Relaxed surfaces of SrCaNi2O4 (I4/mmm)

Miller indices refer to the conventional cell with roughly a = 5.3 Å, c = 6.6 Å. A slab's termination, or an adsorbate's site, needn't be the most stable one. Unless it was free, the lattice is the bulk crystal's, which may come from another functional.

A (110) slab (3 Ca, 6 Ni, 12 O and 3 Sr atoms, net moment 4.8 μB), relaxed in r2SCAN with the first 8 atoms held:
24
Lattice="5.0283 0 0 -0.5432 4.9989 0 0 0 25.0809" pbc="T T F"
Ni 2.514 0 11.572
O 1.121 1.25 11.572
Ni -0.272 2.499 11.572
O 3.364 3.749 11.572
Sr 0 0 13.509
O 2.514 0 13.509
O -0.272 2.499 13.509
Ca 2.243 2.499 13.509
O 1.077 1.201 7.629
O 3.408 3.798 7.629
Ni 2.514 0 7.705
Ni -0.272 2.499 7.705
Ca 0 0 9.587
Sr 2.243 2.499 9.585
O 2.514 0 9.687
O -0.272 2.499 9.687
Ni 2.514 0 15.439
O 1.136 1.266 15.437
Ni -0.272 2.499 15.439
O 3.35 3.733 15.437
Ca 0 0 17.086
O 2.514 0 17.327
O -0.272 2.499 17.327
Sr 2.243 2.499 17.339

A (112) slab (5 Ca, 10 Ni, 20 O and 5 Sr atoms, net moment 6 μB), relaxed in r2SCAN with the first 10 atoms held:
40
Lattice="5.1256 0 0 0 7.4854 0 0 0 28.0849" pbc="T T F"
O 2.551 1.871 12.774
O 2.551 5.614 12.774
Sr 1.451 0 14.042
O 4.014 0 14.042
Ni 4.014 1.871 14.042
Ca 1.451 3.743 14.042
O 4.014 3.743 14.042
Ni 4.014 5.614 14.042
O 0.351 1.871 15.311
O 0.351 5.614 15.311
O 1.79 1.929 7.97
Sr 0.706 0.082 8.876
Ni 3.218 1.898 9.02
O 3.175 3.807 9.014
Ca 0.77 3.543 9.088
Ni 3.398 5.6 9.132
O 3.221 7.426 9.126
O 5.093 5.502 10.042
O 4.759 1.864 10.255
Ca 3.658 0.08 11.541
Ni 1.103 1.853 11.53
Sr 3.68 3.738 11.541
Ni 1.156 5.603 11.468
O 1.005 7.469 11.494
O 1.098 3.72 11.585
Ca 4.37 0.08 16.544
O 1.804 3.72 16.5
Sr 4.347 3.738 16.544
Ni 1.799 1.853 16.555
Ni 1.746 5.603 16.617
O 1.897 7.469 16.591
O 3.269 1.864 17.83
O 2.935 5.502 18.043
Ca 2.132 3.543 18.997
Ni 4.63 5.6 18.953
O 4.807 7.426 18.959
Ni 4.81 1.898 19.065
O 4.853 3.807 19.071
Sr 2.196 0.082 19.209
O 1.112 1.929 20.115

A (103) slab (12 Ca, 24 Ni, 48 O and 12 Sr atoms, net moment 19.8 μB), relaxed in r2SCAN with the first 38 atoms held:
96
Lattice="9.0721 0 0 -2.8704 10.3814 0 0 0 27.8021" pbc="T T F"
O 2.691 2.188 11.834
Sr 7.227 2.188 11.834
O 1.973 4.784 11.834
O 1.256 7.379 11.834
Sr 5.792 7.379 11.834
O 0.538 9.974 11.834
Ni 1.147 3.111 12.351
Ni -0.288 8.302 12.351
O 0.32 1.438 12.868
O -0.397 4.033 12.868
Ca 4.139 4.033 12.868
O -1.115 6.629 12.868
O -1.832 9.224 12.868
Ca 2.704 9.224 12.868
Ni 7.131 4.956 13.384
Ni 5.696 10.146 13.384
Sr 2.486 0.687 13.901
O 7.022 0.687 13.901
O 6.304 3.283 13.901
Sr 1.051 5.878 13.901
O 5.587 5.878 13.901
O 4.869 8.473 13.901
Ni 5.478 1.61 14.418
Ni 4.043 6.8 14.418
Ca -0.602 2.532 14.935
O 3.934 2.532 14.935
O 3.216 5.127 14.935
Ca -2.037 7.723 14.935
O 2.499 7.723 14.935
O 1.781 10.318 14.935
Ni 2.39 3.455 15.451
Ni 0.955 8.645 15.451
O 1.563 1.782 15.968
O 0.846 4.377 15.968
Sr 5.382 4.377 15.968
O 0.128 6.972 15.968
O -0.589 9.568 15.968
Sr 3.947 9.568 15.968
Sr 0.182 0.117 7.709
O 4.075 2.121 7.929
O 2.592 7.088 8.017
Ni 1.211 5.999 8.188
Ni 2.968 0.854 8.309
O 0.744 4.34 8.677
O -0.703 9.615 8.732
Ca 4.57 7.088 8.948
O 1.359 1.73 9.014
Ca 5.984 2.141 8.969
O -0.018 7.041 9.121
Ni -0.147 2.826 9.178
Ni -1.553 7.937 9.183
O 7.94 1.127 9.364
O 5.862 8.945 9.396
Sr 1.497 8.785 9.649
Sr 2.864 3.637 9.662
O 6.62 6.379 9.767
O 7.434 3.735 9.887
Ni 4.404 9.882 10.124
Ni 5.894 4.706 10.24
O 5.77 0.429 10.679
O 4.311 5.586 10.699
O 5.073 3.103 10.845
Ca -0.29 5.494 10.759
O 3.688 8.284 10.813
Ca 1.32 0.338 10.898
Ni 4.237 1.295 11.3
Ni 2.783 6.479 11.315
Ni 0.763 0.146 16.442
Ni -0.678 5.334 16.468
O 8.246 1.108 16.896
Ca 2.254 6.162 16.905
O 6.771 6.277 16.894
Ca 3.838 1.028 17.028
O 7.62 3.69 17.081
O 6.142 8.906 17.095
Ni 6.711 2.04 17.561
Ni 5.325 7.293 17.659
O 5.933 0.371 17.953
Sr 0.706 2.814 18.138
O 5.31 3.119 18.089
Sr -0.744 8.075 18.136
O 4.477 5.672 18.211
Ni 3.704 3.863 18.617
O 4.047 8.306 18.628
Ni 2.294 9.131 18.649
O 2.953 2.254 18.73
Ca 6.609 4.872 18.771
O 1.596 7.373 18.801
Ca 5.19 10.221 18.841
O 0.651 9.883 18.876
O 2.098 4.767 19.079
Ni 0.612 5.761 19.496
Ni 2.45 0.746 19.684
O 0.686 0.833 19.789
O -1.035 6.162 19.846
Sr 3.391 6.603 20.091
